Relaxed structures: Pd5InGe

In Pd5InGe, one Pd atom in 20 (12-fold site) was replaced by Cu or Ag. All runs used one cell of 28 atoms, in which the atoms and the lattice relaxed.

Cu substituting for Pd (12-fold site) in Pd5InGe (P4/mmm), 1 in 20, relaxed in r2SCAN:
{"group": "I4/mmm", "cell": {"a": 8.046, "c": 13.855}, "sites": [["Cu", "2a", 0, 0, 0], ["Ge", "4d", 0, 0.5, 0.25], ["Ge", "4e", 0, 0, 0.2489], ["In", "8h", 0.2471, 0.2471, 0.5], ["Pd", "2b", 0, 0, 0.5], ["Pd", "4c", 0, 0.5, 0], ["Pd", "16n", 0, 0.2475, 0.1401], ["Pd", "16n", 0, 0.2505, 0.3545]]}

Cu substituting for Pd (12-fold site) in Pd5InGe (P4/mmm), 1 in 20, relaxed in PBEsol:
{"group": "I4/mmm", "cell": {"a": 7.995, "c": 13.763}, "sites": [["Cu", "2a", 0, 0, 0], ["Ge", "4d", 0, 0.5, 0.25], ["Ge", "4e", 0, 0, 0.249], ["In", "8h", 0.2474, 0.2474, 0.5], ["Pd", "2b", 0, 0, 0.5], ["Pd", "4c", 0, 0.5, 0], ["Pd", "16n", 0, 0.2478, 0.1403], ["Pd", "16n", 0, 0.2504, 0.3548]]}

Cu substituting for Pd (12-fold site) in Pd5InGe (P4/mmm), 1 in 20, relaxed in HSE06:
{"group": "I4/mmm", "cell": {"a": 8.045, "c": 13.863}, "sites": [["Cu", "2a", 0, 0, 0], ["Ge", "4d", 0, 0.5, 0.25], ["Ge", "4e", 0, 0, 0.2485], ["In", "8h", 0.246, 0.246, 0.5], ["Pd", "2b", 0, 0, 0.5], ["Pd", "4c", 0, 0.5, 0], ["Pd", "16n", 0, 0.2478, 0.1406], ["Pd", "16n", 0, 0.2503, 0.3536]]}

Ag substituting for Pd (12-fold site) in Pd5InGe (P4/mmm), 1 in 20, relaxed in r2SCAN:
{"group": "I4/mmm", "cell": {"a": 8.065, "c": 13.941}, "sites": [["Ag", "2a", 0, 0, 0], ["Ge", "4d", 0, 0.5, 0.25], ["Ge", "4e", 0, 0, 0.2486], ["In", "8h", 0.2444, 0.2444, 0.5], ["Pd", "2b", 0, 0, 0.5], ["Pd", "4c", 0, 0.5, 0], ["Pd", "16n", 0, 0.2497, 0.3546], ["Pd", "16n", 0, 0.2505, 0.1425]]}

Ag substituting for Pd (12-fold site) in Pd5InGe (P4/mmm), 1 in 20, relaxed in PBEsol:
{"group": "I4/mmm", "cell": {"a": 8.012, "c": 13.843}, "sites": [["Ag", "2a", 0, 0, 0], ["Ge", "4d", 0, 0.5, 0.25], ["Ge", "4e", 0, 0, 0.2488], ["In", "8h", 0.245, 0.245, 0.5], ["Pd", "2b", 0, 0, 0.5], ["Pd", "4c", 0, 0.5, 0], ["Pd", "16n", 0, 0.2497, 0.3549], ["Pd", "16n", 0, 0.2506, 0.1426]]}

Ag substituting for Pd (12-fold site) in Pd5InGe (P4/mmm), 1 in 20, relaxed in HSE06:
{"group": "I4/mmm", "cell": {"a": 8.061, "c": 13.951}, "sites": [["Ag", "2a", 0, 0, 0], ["Ge", "4d", 0, 0.5, 0.25], ["Ge", "4e", 0, 0, 0.2486], ["In", "8h", 0.2437, 0.2437, 0.5], ["Pd", "2b", 0, 0, 0.5], ["Pd", "4c", 0, 0.5, 0], ["Pd", "16n", 0, 0.2497, 0.3538], ["Pd", "16n", 0, 0.2504, 0.1431]]}
